Relaxed structures: R-3 La4Ti3O12(10-14) on Fd-3m C(100)

1 cell of La4Ti3O12(10-14) on 10 of C(100), with [1-210] along [01-3]; the film is strained by +4.2% and +1.4% in the plane and −1.7% along its normal. The learned potential PET-MAD placed the film on the substrate, for up to three pairs of terminations. DFT then relaxed up to 6 Å on each side of the interface, with the rest of the substrate held and the rest of the film rigid, and the same atoms of each slab alone.

The strained slab of R-3 La4Ti3O12(10-14) alone (20 La, 60 O and 15 Ti atoms), relaxed in r2SCAN+rVV10:
95
Lattice="2.5165 5.0329 0 -10.0658 5.0329 0 0 0 33.6" pbc="T T F"
O -3.554 7.558 6.958
O -3.713 3.99 7.284
La -4.955 6.014 7.671
Ti -4.691 2.609 8.135
O 0.57 4.009 8.476
O -0.604 6.546 8.626
La -1.973 4.112 8.856
O -6.133 7.59 9.091
O -3.23 6.186 9.169
Ti 0.883 5.51 9.44
O -7.193 5.127 9.514
O -4.726 3.668 9.65
La -8.62 7.187 9.902
O -9.916 5.038 10.014
O -1.059 2.358 10.256
Ti -5.692 8.857 10.319
O 0.044 4.912 10.908
La -5.36 5.532 11.132
O -2.551 4.5 11.191
La -1.945 6.957 11.349
O -4.44 7.797 11.296
O -7.118 7.802 11.609
Ti -1.285 3.473 11.998
O -7.982 5.167 12.066
O 0.454 2.312 12.585
La 1.789 5.152 12.6
O -2.328 2.217 12.829
O -4.864 3.916 12.853
Ti -7.805 6.767 13.126
O -0.716 4.608 13.413
O -3.221 6.27 13.379
O -5.981 6.214 13.684
La -4.769 8.386 13.689
O -7.542 8.428 14.18
Ti -4.272 4.996 14.278
O -8.52 5.761 14.647
La -1.261 6.643 14.887
O -1.141 0.732 14.965
O -3.005 3.922 15.094
La -0.367 3.045 15.171
O -5.692 3.934 15.41
Ti -7.422 9.724 15.778
O -4.143 6.296 15.88
La -6.929 6.333 16.364
O -5.71 8.506 16.377
O -0.909 5.08 16.646
O 1.594 3.419 16.679
Ti -3.889 7.955 16.929
O -1.822 2.425 17.182
O -9.382 5.795 17.216
O -4.581 2.369 17.487
La -3.37 4.541 17.492
O -6.142 4.583 17.983
Ti -0.356 6.184 18.081
O -4.604 6.948 18.45
La 0.139 2.798 18.689
O -7.291 6.953 18.768
O 0.911 5.11 18.896
La -6.518 9.265 18.974
O -1.776 5.122 19.213
Ti -6.022 5.879 19.58
O -2.743 2.451 19.682
O -4.31 4.661 20.18
La -3.014 7.52 20.167
O 0.49 1.235 20.449
O -7.072 4.606 20.482
Ti -2.49 4.11 20.731
O -5.466 6.983 21.018
O -7.972 8.645 20.984
La 0.496 5.721 21.247
O -0.689 3.56 21.262
O -2.384 5.724 21.787
Ti 1.069 2.355 21.881
O -3.203 3.098 22.248
La -5.839 8.946 22.531
O -5.86 3.115 22.594
La -4.859 5.328 22.646
O -7.761 6.317 22.714
O -0.368 1.131 22.881
O 0.877 3.531 23.564
Ti -2.041 7.094 23.595
O -0.402 5.851 23.83
La -1.59 3.691 23.926
O -5.519 7.201 24.249
Ti 1.486 5.431 24.38
O -3.109 5.752 24.373
O -4.1 3.315 24.783
O -7.024 9.516 24.935
O -6.868 4.804 25.071
La -8.217 6.838 25.069
O -0.76 1.879 25.389
Ti -5.355 8.292 25.747
La -4.885 5.338 26.062
O -6.627 7.212 26.637
O -4.032 7.503 26.608

The strained slab of R-3 La4Ti3O12(10-14) alone (20 La, 60 O and 15 Ti atoms), relaxed in r2SCAN+rVV10:
95
Lattice="2.5165 5.0329 0 -10.0658 5.0329 0 0 0 33.6" pbc="T T F"
O -1.873 0.999 6.989
La -3.86 2.03 7.428
O -5.791 3.728 7.998
O -8.979 4.672 8.039
Ti 1.798 5.236 8.16
O -5.461 6.854 8.249
O -2.131 5.622 8.85
La -7.845 6.81 8.804
Ti -4.755 8.351 8.99
O 1.065 3.87 9.08
O -3.255 2.852 9.428
O -0.418 1.364 9.496
La -4.586 5.087 9.731
O -7.061 5.082 10.182
O -3.557 7.45 10.216
Ti -1.678 6.563 10.501
O -6.159 7.786 10.647
La -1.094 3.237 10.841
O -0.258 5.532 11.104
O -8.616 7.202 11.144
La -7.739 9.676 11.309
O -2.821 5.175 11.422
Ti -7.219 6.318 11.849
O -4.032 2.749 12.014
O -5.389 5.178 12.354
La -4.32 7.992 12.419
O -0.75 1.673 12.722
O -8.209 4.995 12.762
Ti -3.673 4.502 13.012
O 0.911 4.004 13.264
O -6.649 7.375 13.299
O -1.848 3.948 13.57
La -0.637 6.121 13.575
O -3.409 6.162 14.065
Ti -0.14 2.731 14.164
O -4.388 3.495 14.533
La -7.194 9.411 14.772
O -4.558 8.533 14.851
O -8.938 6.69 14.979
La -6.301 5.812 15.056
O -1.559 1.668 15.296
Ti -3.289 7.459 15.663
O -0.01 4.03 15.765
La -2.797 4.067 16.25
O -1.577 6.241 16.263
O -6.843 7.847 16.532
O -4.339 6.186 16.565
Ti 0.243 5.689 16.814
O -5.25 3.53 17.101
O -7.755 5.192 17.067
La 0.763 2.275 17.377
O 2.068 5.136 17.372
O -2.01 2.317 17.868
Ti -6.29 8.951 17.966
O -0.472 4.683 18.335
La -5.795 5.565 18.575
O -3.158 4.687 18.653
O -5.022 7.877 18.782
La -2.385 7 18.859
O -7.709 7.889 19.098
Ti -1.89 3.613 19.466
O -8.677 5.218 19.567
O -0.178 2.396 20.065
La 1.119 5.255 20.052
O -5.443 4.002 20.334
O -2.94 2.341 20.367
Ti -8.423 6.877 20.617
O -1.334 4.718 20.903
O -3.839 6.379 20.869
La -5.247 8.41 21.215
O -6.687 6.202 21.282
O -7.982 8.652 21.595
Ti -4.869 5.062 21.781
O -9.262 6.268 22.22
La -1.836 6.728 22.303
O -3.487 4.165 22.498
O 0.765 5.838 22.468
La -0.949 3.1 22.849
O -5.932 3.642 22.989
Ti 2.197 4.817 23.094
O -5.021 6.316 23.449
O -5.995 9.016 23.401
La -7.479 6.286 23.892
O -1.608 5.041 24.094
O 1.234 3.517 24.19
O -2.99 2.503 24.541
Ti -4.784 8.075 24.651
O 0.053 0.75 24.768
La -4.272 4.56 24.809
O -6.633 4.572 25.384
Ti -1.288 6.195 25.435
O -3.092 6.868 25.479
O -6.275 7.659 25.617
La 1.822 4.344 26.177
O -0.154 5.326 26.584
